Relaxed surfaces of Cs2Se2O7 (C2/c)

Miller indices refer to the conventional cell with roughly a = 13.6 Å, b = 8.2 Å, c = 8.2 Å, beta = 93.6°. A slab's termination, or an adsorbate's site, needn't be the most stable one. Unless it was free, the lattice is the bulk crystal's, which may come from another functional.

A (010) slab (12 Cs, 42 O and 12 Se atoms), relaxed in r2SCAN:
66
Lattice="8.1921 0 0 0.943 13.5805 0 0 0 28.2866" pbc="T T F"
O 5.098 2.417 8.326
O 8.133 11.163 8.326
O 6.144 0 8.664
Cs 7.26 4.822 9.244
Cs 5.971 8.759 9.244
Se 5.437 1.418 9.538
Se 7.795 12.163 9.538
O 2.114 4.768 9.631
O 2.925 8.812 9.631
O 4.546 6.011 9.779
O 8.686 7.569 9.779
O 4.171 0.843 10.383
O 9.06 12.738 10.383
O 6.624 1.969 10.51
O 6.607 11.612 10.51
Se 3.275 5.392 10.571
Se 1.764 8.188 10.571
Cs 1.409 2.021 11.016
Cs 3.63 11.559 11.016
O 2.52 6.79 11.451
O 3.663 4.437 11.824
O 1.376 9.144 11.824
O 7.861 4.49 12.222
O 5.37 9.091 12.222
O 6.616 6.79 12.586
Cs 5.429 1.933 13.361
Cs 7.802 11.647 13.361
Se 7.393 5.41 13.464
Se 5.838 8.171 13.464
O 0.08 0.764 13.911
O 2.437 2.045 13.911
O 2.602 11.535 13.911
O 4.959 12.816 13.911
O 6.226 4.745 14.376
O 8.583 6.026 14.375
O 4.648 7.554 14.375
O 7.005 8.835 14.376
Se 1.27 1.38 14.822
Se 3.769 12.2 14.822
Cs 3.235 4.857 14.926
Cs 1.805 8.724 14.926
O 2.048 0 15.7
O 0.802 2.3 16.064
O 4.237 11.28 16.064
O 5 2.354 16.463
O 8.231 11.227 16.463
O 6.144 0 16.836
Cs 7.255 4.769 17.27
Cs 5.976 8.811 17.27
Se 5.388 1.398 17.716
Se 7.843 12.182 17.716
O 2.039 4.822 17.776
O 3 8.759 17.776
O 4.493 5.948 17.903
O 0.547 7.633 17.903
O 4.118 0.779 18.508
O 0.921 12.802 18.508
O 6.55 2.022 18.656
Se 3.227 5.373 18.749
Se 1.812 8.208 18.749
O 6.681 11.558 18.656
Cs 1.404 1.968 19.043
Cs 3.635 11.612 19.043
O 2.52 6.79 19.623
O 3.565 4.373 19.96
O 1.474 9.208 19.96

A (001) slab (8 Cs, 28 O and 8 Se atoms), relaxed in r2SCAN:
44
Lattice="8.1666 0 0 4.0833 6.8066 0 0 0 32.7015" pbc="T T F"
O 2.881 1.858 8.107
O 0.625 0.578 9.088
Cs 5.897 2.01 9.213
Se 1.98 1.423 9.372
O 3.185 0.263 10.137
O 6.028 4.655 10.368
O 1.769 2.601 10.464
Cs 11.209 5.316 11.111
Se 6.768 5.775 11.278
O 8.191 5.314 11.883
O 6.285 1.304 12.194
O 5.746 6.488 12.323
O 4.14 2.843 12.884
Se 5.419 1.992 13.382
Cs 9.272 2.628 13.425
O 10.565 5.469 14.062
O 4.604 0.67 14.307
O 6.359 2.766 14.456
Cs 5.272 5.617 15.238
Se 9.596 6.162 15.162
O 8.37 5.227 15.645
O 6.361 0.068 16.347
O 1.805 1.634 16.355
O 3.88 3.282 17.056
Se 2.654 2.347 17.539
Cs 6.978 2.892 17.463
O 5.891 5.743 18.245
O 3.563 1.032 18.395
O 9.851 3.04 18.64
Cs 11.144 5.881 19.277
Se 6.831 6.517 19.319
O 8.11 5.666 19.818
O 6.504 2.021 20.379
O 1.881 0.398 20.507
O 4.059 3.195 20.819
Se 5.482 2.734 21.424
Cs 9.207 3.193 21.59
O 10.481 5.908 22.238
O 6.222 3.854 22.334
O 4.982 1.439 22.565
Se 6.187 0.28 23.33
Cs 6.352 6.499 23.488
O 7.541 1.125 23.614
O 9.369 6.651 24.595

A (111) slab (12 Cs, 42 O and 12 Se atoms), relaxed in r2SCAN:
66
Lattice="7.9374 0 0 -4.2229 10.9547 0 0 0 32.7604" pbc="T T F"
O 3.649 1.976 8.145
Cs 0.169 3.9 9.255
O 5.7 5.647 9.358
Se 3.597 1.455 9.659
O -0.472 10.817 9.92
O 5.167 2.188 10.307
O 4.543 7.934 10.267
Se 4.654 6.321 10.381
O 3.21 5.601 10.523
Cs 1.428 8.505 10.499
O 2.397 2.088 10.562
O 0.079 5.926 11.494
O 6.135 0.178 11.919
Se 5.839 1.777 11.911
O -0.745 2.666 11.902
Cs -3.002 10.37 11.986
O 5.323 5.978 12.068
Se -0.983 6.506 12.583
O -0.984 8.133 12.579
Cs 2.067 3.961 12.945
O 4.722 2.199 13.012
O 2.983 8.341 13.401
O -0.85 5.829 14.043
Cs 0.189 10.294 14.522
O 1.67 0.872 14.649
O 3.234 6.067 14.916
Se 3.118 7.683 14.872
O 4.719 8.346 15.395
O 0.511 3.123 15.56
Cs 5.363 3.825 15.626
Se 0.623 1.512 15.707
O 7.132 0.763 15.822
O 2.03 8.242 15.939
O 3.983 1.304 16.822
O -1.12 8.784 16.938
Cs 0.649 5.721 17.134
Se -2.548 8.035 17.054
O -2.436 6.423 17.201
O 1.294 1.201 17.365
O 2.779 3.48 17.844
Se 2.895 1.864 17.889
O 4.342 8.675 18.111
Cs 1.601 10.207 18.239
O -1.075 3.718 18.717
O 3.029 1.206 19.36
O 1.29 7.347 19.748
Cs 3.946 5.585 19.815
O 6.997 1.414 20.181
Se -0.942 3.04 20.178
O 0.69 3.568 20.692
Se 0.174 7.769 20.849
O -0.123 9.368 20.841
Cs -3.145 10.131 20.774
O -1.18 6.88 20.859
O 5.934 3.621 21.266
O 2.803 3.945 22.238
O 3.615 7.459 22.198
Cs 4.584 1.041 22.262
Se 1.359 3.226 22.379
O 1.47 1.612 22.493
O 0.846 7.358 22.454
O 2.261 9.684 22.84
Se 2.415 8.091 23.102
O 0.312 3.9 23.402
Cs -2.094 5.647 23.505
O 2.364 7.57 24.616
